Relaxed structures: Fm-3m Th(111) on Fm-3m CaF2(111)

9 cells of Th(111) on 7 of CaF2(111), with [01-1] along [2-31]; the film is strained by −4.7% and −4.7% in the plane and +2.8% along its normal. The learned potential PET-MAD placed the film on the substrate, for up to three pairs of terminations. DFT then relaxed up to 6 Å on each side of the interface, with the rest of the substrate held and the rest of the film rigid, and the same atoms of each slab alone.

The strained slab of Fm-3m Th(111) alone (Th36), relaxed in r2SCAN+rVV10:
36
Lattice="-1.9187 9.9698 0 -7.6747 -6.6465 0 0 0 22.4" pbc="T T F"
Th -6.04 -2.472 6.718
Th -3.491 -0.257 6.731
Th -6.687 0.851 6.712
Th -0.933 1.964 6.726
Th -4.128 3.063 6.725
Th -7.325 4.172 6.727
Th -1.569 5.283 6.723
Th -4.77 6.386 6.735
Th -2.203 8.602 6.732
Th -6.83 -4.748 9.696
Th -4.277 -2.527 9.703
Th -7.475 -1.425 9.69
Th -1.716 -0.314 9.703
Th -4.916 0.795 9.695
Th -8.106 1.899 9.699
Th -2.361 3.01 9.7
Th -5.552 4.121 9.704
Th -2.996 6.336 9.705
Th -6.081 -2.594 12.681
Th -3.523 -0.379 12.681
Th -6.72 0.729 12.681
Th -0.964 1.837 12.681
Th -4.162 2.945 12.681
Th -7.36 4.052 12.681
Th -1.604 5.16 12.681
Th -4.802 6.268 12.681
Th -2.243 8.483 12.681
Th -6.737 -4.417 15.506
Th -4.179 -2.202 15.506
Th -7.377 -1.094 15.506
Th -1.621 0.014 15.506
Th -4.818 1.121 15.506
Th -8.016 2.229 15.506
Th -2.26 3.337 15.506
Th -5.458 4.445 15.506
Th -2.9 6.66 15.506
